Relaxed structures from a DFT study of a single Ru adatom at an A step (with a square microfacet), with Ag in every third site of its edge, of Ru(0001)

They can include metastable forms and reference structures, such as a clean host or a free molecule. Learned potentials proposed many of the starting structures, and made any amorphous part.

A clean slab (AgRu107, net moment 0.4 μB), relaxed in r2SCAN+rVV10 with the first 54 atoms held:
108
Lattice="8.0898 0 0 0 19.1606 0 0 0 24.5" pbc="T T F"
Ru 0 9.274 2
Ru 2.697 9.274 2
Ru 5.393 9.274 2
Ru 1.348 0.453 2.173
Ru 4.045 0.453 2.173
Ru 6.742 0.453 2.173
Ru 1.348 11.552 2.518
Ru 4.045 11.552 2.518
Ru 6.742 11.552 2.518
Ru 0 2.73 2.691
Ru 2.697 2.73 2.691
Ru 5.393 2.73 2.691
Ru 0 13.829 3.037
Ru 2.697 13.829 3.037
Ru 5.393 13.829 3.037
Ru 1.348 5.007 3.21
Ru 4.045 5.007 3.21
Ru 6.742 5.007 3.21
Ru 1.348 16.106 3.555
Ru 4.045 16.106 3.555
Ru 6.742 16.106 3.555
Ru 0 7.284 3.728
Ru 2.697 7.284 3.728
Ru 5.393 7.284 3.728
Ru 0 18.383 4.073
Ru 2.697 18.383 4.073
Ru 5.393 18.383 4.073
Ru 1.348 9.561 4.246
Ru 4.045 9.561 4.246
Ru 6.742 9.561 4.246
Ru 1.348 1.499 4.592
Ru 4.045 1.499 4.592
Ru 6.742 1.499 4.592
Ru 0 11.838 4.765
Ru 2.697 11.838 4.765
Ru 5.393 11.838 4.765
Ru 0 3.776 5.11
Ru 2.697 3.776 5.11
Ru 5.393 3.776 5.11
Ru 1.348 14.116 5.283
Ru 4.045 14.116 5.283
Ru 6.742 14.116 5.283
Ru 1.348 6.053 5.629
Ru 4.045 6.053 5.629
Ru 6.742 6.053 5.629
Ru 0 16.393 5.801
Ru 2.697 16.393 5.801
Ru 5.393 16.393 5.801
Ru 0 8.33 6.147
Ru 2.697 8.33 6.147
Ru 5.393 8.33 6.147
Ru 1.348 18.67 6.32
Ru 4.045 18.67 6.32
Ru 6.742 18.67 6.32
Ru 1.348 10.618 6.661
Ru 4.044 10.617 6.662
Ru 6.742 10.618 6.661
Ru 0.002 1.804 6.838
Ru 5.391 1.804 6.838
Ru 2.696 1.799 6.851
Ru 0.001 12.896 7.182
Ru 2.696 12.895 7.179
Ru 5.392 12.896 7.182
Ru 1.343 4.073 7.354
Ru 4.05 4.073 7.354
Ru 6.742 4.061 7.356
Ru 1.349 15.168 7.709
Ru 4.044 15.168 7.709
Ru 6.741 15.174 7.712
Ru 0.002 6.343 7.88
Ru 2.696 6.343 7.883
Ru 5.392 6.343 7.881
Ru 0.004 17.433 8.196
Ru 2.697 17.449 8.206
Ru 5.389 17.433 8.196
Ru 1.348 8.614 8.388
Ru 4.045 8.614 8.388
Ru 6.742 8.616 8.388
Ru 1.367 0.58 8.727
Ru 4.026 0.58 8.727
Ru 6.742 0.552 8.698
Ru 0.001 10.937 8.941
Ru 2.697 10.93 8.937
Ru 5.391 10.936 8.939
Ru 2.696 2.883 9.212
Ru 0.004 2.874 9.265
Ru 5.39 2.874 9.266
Ru 1.35 13.187 9.365
Ru 4.043 13.188 9.365
Ru 6.742 13.166 9.36
Ru 1.341 5.114 9.706
Ru 4.052 5.114 9.706
Ru 6.741 5.108 9.703
Ru 0.015 15.483 9.87
Ru 2.697 15.453 9.877
Ru 5.378 15.483 9.871
Ru 0.001 7.43 10.21
Ru 2.697 7.433 10.213
Ru 5.392 7.429 10.21
Ru 1.31 17.71 10.374
Ru 4.083 17.709 10.374
Ru 6.741 17.753 10.357
Ru 1.349 9.587 10.686
Ru 4.044 9.587 10.686
Ru 6.742 9.588 10.687
Ru 5.464 0.772 10.843
Ru 8.019 0.769 10.844
Ag 2.697 0.879 11.201

A clean slab (AgRu107), relaxed in PBEsol with the first 54 atoms held:
108
Lattice="8.0733 0 0 0 19.1215 0 0 0 24.45" pbc="T T F"
Ru 0 9.256 1.996
Ru 2.691 9.256 1.996
Ru 5.382 9.256 1.996
Ru 1.346 0.452 2.168
Ru 4.037 0.452 2.168
Ru 6.728 0.452 2.168
Ru 1.346 11.528 2.513
Ru 4.037 11.528 2.513
Ru 6.728 11.528 2.513
Ru 0 2.725 2.686
Ru 2.691 2.725 2.686
Ru 5.382 2.725 2.686
Ru 0 13.8 3.03
Ru 2.691 13.8 3.03
Ru 5.382 13.8 3.03
Ru 1.346 4.997 3.203
Ru 4.037 4.997 3.203
Ru 6.728 4.997 3.203
Ru 1.346 16.073 3.548
Ru 4.037 16.073 3.548
Ru 6.728 16.073 3.548
Ru 0 7.269 3.72
Ru 2.691 7.269 3.72
Ru 5.382 7.269 3.72
Ru 0 18.345 4.065
Ru 2.691 18.345 4.065
Ru 5.382 18.345 4.065
Ru 1.346 9.542 4.238
Ru 4.037 9.542 4.238
Ru 6.728 9.542 4.238
Ru 1.346 1.496 4.582
Ru 4.037 1.496 4.582
Ru 6.728 1.496 4.582
Ru 0 11.814 4.755
Ru 2.691 11.814 4.755
Ru 5.382 11.814 4.755
Ru 0 3.769 5.1
Ru 2.691 3.769 5.1
Ru 5.382 3.769 5.1
Ru 1.346 14.087 5.272
Ru 4.037 14.087 5.272
Ru 6.728 14.087 5.272
Ru 1.346 6.041 5.617
Ru 4.037 6.041 5.617
Ru 6.728 6.041 5.617
Ru 0 16.359 5.79
Ru 2.691 16.359 5.79
Ru 5.382 16.359 5.79
Ru 0 8.313 6.135
Ru 2.691 8.313 6.135
Ru 5.382 8.313 6.135
Ru 1.346 18.632 6.307
Ru 4.037 18.632 6.307
Ru 6.728 18.632 6.307
Ru 1.346 10.595 6.648
Ru 4.037 10.595 6.648
Ru 6.728 10.596 6.647
Ru 0.002 1.8 6.824
Ru 2.691 1.794 6.838
Ru 5.38 1.8 6.824
Ru 0.001 12.869 7.169
Ru 2.691 12.867 7.167
Ru 5.381 12.869 7.169
Ru 1.341 4.063 7.341
Ru 4.042 4.063 7.341
Ru 6.728 4.052 7.344
Ru 1.346 15.134 7.693
Ru 4.036 15.134 7.693
Ru 6.728 15.14 7.695
Ru 0.001 6.327 7.865
Ru 2.691 6.328 7.869
Ru 5.381 6.327 7.865
Ru 0.004 17.397 8.181
Ru 2.691 17.413 8.191
Ru 5.378 17.397 8.181
Ru 1.345 8.595 8.372
Ru 4.037 8.595 8.372
Ru 6.728 8.597 8.372
Ru 1.361 0.577 8.711
Ru 4.021 0.577 8.711
Ru 6.728 0.55 8.681
Ru 0.002 10.912 8.923
Ru 2.691 10.906 8.919
Ru 5.381 10.912 8.923
Ru 0.003 2.863 9.25
Ru 2.691 2.875 9.2
Ru 5.379 2.863 9.25
Ru 6.728 13.142 9.346
Ru 1.348 13.163 9.351
Ru 4.034 13.163 9.351
Ru 1.339 5.105 9.689
Ru 4.043 5.105 9.689
Ru 6.728 5.098 9.687
Ru 0.013 15.446 9.852
Ru 2.691 15.42 9.858
Ru 5.369 15.446 9.852
Ru 0.001 7.408 10.191
Ru 2.691 7.411 10.194
Ru 5.381 7.408 10.191
Ru 6.728 17.715 10.338
Ru 1.307 17.669 10.354
Ru 4.076 17.669 10.354
Ru 1.346 9.563 10.665
Ru 4.036 9.563 10.665
Ru 6.728 9.563 10.665
Ru 5.454 0.759 10.821
Ru 8.002 0.759 10.821
Ag 2.691 0.857 11.151

A clean slab (AgRu107), relaxed in RPBE with the first 54 atoms held:
108
Lattice="8.2032 0 0 0 19.4292 0 0 0 24.8435" pbc="T T F"
Ru 0 9.405 2.028
Ru 2.734 9.405 2.028
Ru 5.469 9.405 2.028
Ru 1.367 0.46 2.203
Ru 4.102 0.46 2.203
Ru 6.836 0.46 2.203
Ru 1.367 11.714 2.554
Ru 4.102 11.714 2.554
Ru 6.836 11.714 2.554
Ru 0 2.769 2.729
Ru 2.734 2.769 2.729
Ru 5.469 2.769 2.729
Ru 0 14.023 3.079
Ru 2.734 14.023 3.079
Ru 5.469 14.023 3.079
Ru 1.367 5.077 3.255
Ru 4.102 5.077 3.255
Ru 6.836 5.077 3.255
Ru 1.367 16.331 3.605
Ru 4.102 16.331 3.605
Ru 6.836 16.331 3.605
Ru 0 7.386 3.78
Ru 2.734 7.386 3.78
Ru 5.469 7.386 3.78
Ru 0 18.64 4.131
Ru 2.734 18.64 4.131
Ru 5.469 18.64 4.131
Ru 1.367 9.695 4.306
Ru 4.102 9.695 4.306
Ru 6.836 9.695 4.306
Ru 1.367 1.52 4.656
Ru 4.102 1.52 4.656
Ru 6.836 1.52 4.656
Ru 0 12.005 4.832
Ru 2.734 12.005 4.832
Ru 5.469 12.005 4.832
Ru 0 3.829 5.182
Ru 2.734 3.829 5.182
Ru 5.469 3.829 5.182
Ru 1.367 14.313 5.357
Ru 4.102 14.313 5.357
Ru 6.836 14.313 5.357
Ru 1.367 6.138 5.707
Ru 4.102 6.138 5.707
Ru 6.836 6.138 5.707
Ru 0 16.622 5.883
Ru 2.734 16.622 5.883
Ru 5.469 16.622 5.883
Ru 0 8.447 6.233
Ru 2.734 8.447 6.233
Ru 5.469 8.447 6.233
Ru 1.367 18.931 6.408
Ru 4.102 18.931 6.408
Ru 6.836 18.931 6.408
Ru 1.367 10.766 6.752
Ru 4.102 10.766 6.752
Ru 6.836 10.767 6.752
Ru 0.003 1.829 6.932
Ru 2.734 1.822 6.947
Ru 5.465 1.829 6.932
Ru 0.001 13.076 7.283
Ru 2.734 13.074 7.281
Ru 5.468 13.076 7.283
Ru 1.362 4.13 7.456
Ru 4.107 4.13 7.456
Ru 6.836 4.119 7.46
Ru 1.369 15.38 7.816
Ru 4.1 15.38 7.816
Ru 6.836 15.386 7.818
Ru 0.001 6.43 7.991
Ru 2.734 6.431 7.994
Ru 5.467 6.43 7.991
Ru 0.004 17.677 8.309
Ru 2.734 17.694 8.322
Ru 5.465 17.677 8.309
Ru 1.367 8.734 8.506
Ru 4.102 8.734 8.506
Ru 6.836 8.735 8.506
Ru 6.836 0.56 8.818
Ru 1.386 0.589 8.854
Ru 4.083 0.589 8.854
Ru 0.002 11.088 9.063
Ru 2.734 11.081 9.059
Ru 5.467 11.088 9.063
Ru 2.734 2.923 9.337
Ru 0.003 2.911 9.388
Ru 5.465 2.911 9.388
Ru 1.369 13.374 9.492
Ru 4.099 13.374 9.492
Ru 6.836 13.352 9.487
Ru 1.36 5.187 9.838
Ru 4.109 5.187 9.838
Ru 6.836 5.181 9.836
Ru 0.015 15.699 10.005
Ru 2.734 15.671 10.013
Ru 5.453 15.699 10.005
Ru 0.001 7.533 10.351
Ru 2.734 7.535 10.354
Ru 5.468 7.533 10.351
Ru 1.326 17.955 10.515
Ru 4.143 17.955 10.515
Ru 6.836 18 10.495
Ru 1.367 9.719 10.835
Ru 4.101 9.719 10.835
Ru 6.836 9.719 10.836
Ru 5.55 0.771 10.997
Ru 8.123 0.771 10.997
Ag 2.734 0.896 11.411
